Relaxed surfaces of LaBa2P2Li2 (R-3m)

Miller indices refer to the conventional cell with roughly a = 4.4 Å, c = 36.1 Å. A slab's termination, or an adsorbate's site, needn't be the most stable one. Unless it was free, the lattice is the bulk crystal's, which may come from another functional.

A (0001) slab with H added as an adsorbate (Ba6HLa3Li6P6, net moment 2.7 μB), relaxed in RPBE with the first 12 atoms held:
22
Lattice="0 7.5202 0 -6.5127 3.7601 0 0 0 24.5307" pbc="T T F"
Ba 0 0 6.658
Ba -2.171 3.76 6.658
Ba -4.342 7.52 6.658
Li -4.342 2.507 8.893
Li 0 2.507 8.893
Li -2.171 6.267 8.893
P -2.171 1.253 9.127
P -4.342 5.013 9.127
P 0 5.013 9.127
La 0 0 11.015
La -2.171 3.76 11.015
La -4.342 7.52 11.015
P -4.327 2.515 12.878
P 0 2.489 12.878
P -2.186 6.276 12.878
Li -2.171 1.253 13.126
Li -4.342 5.013 13.126
Li 0 5.014 13.306
H -0.001 5.014 15.249
Ba -0.001 0.009 15.36
Ba -2.179 3.756 15.36
Ba -4.336 7.517 15.359

A (0001) slab with N added as an adsorbate (Ba6La3Li6NP6, net moment 2.2 μB), relaxed in RPBE with the first 12 atoms held:
22
Lattice="0 7.5202 0 -6.5127 3.7601 0 0 0 24.5307" pbc="T T F"
Ba 0 0 6.658
Ba -2.171 3.76 6.658
Ba -4.342 7.52 6.658
Li -4.342 2.507 8.893
Li 0 2.507 8.893
Li -2.171 6.267 8.893
P -2.171 1.253 9.127
P -4.342 5.013 9.127
P 0 5.013 9.127
La 0 0 11.015
La -2.171 3.76 11.015
La -4.342 7.52 11.015
P -4.364 2.52 12.771
P -2.171 6.241 12.771
P -6.491 6.28 12.771
Li -4.342 5.013 13.108
Li 0 5.013 13.108
Li -2.171 1.253 13.418
Ba -0.128 0.074 15.465
N -2.171 1.253 15.55
Ba -2.171 3.612 15.465
Ba -4.214 7.594 15.465
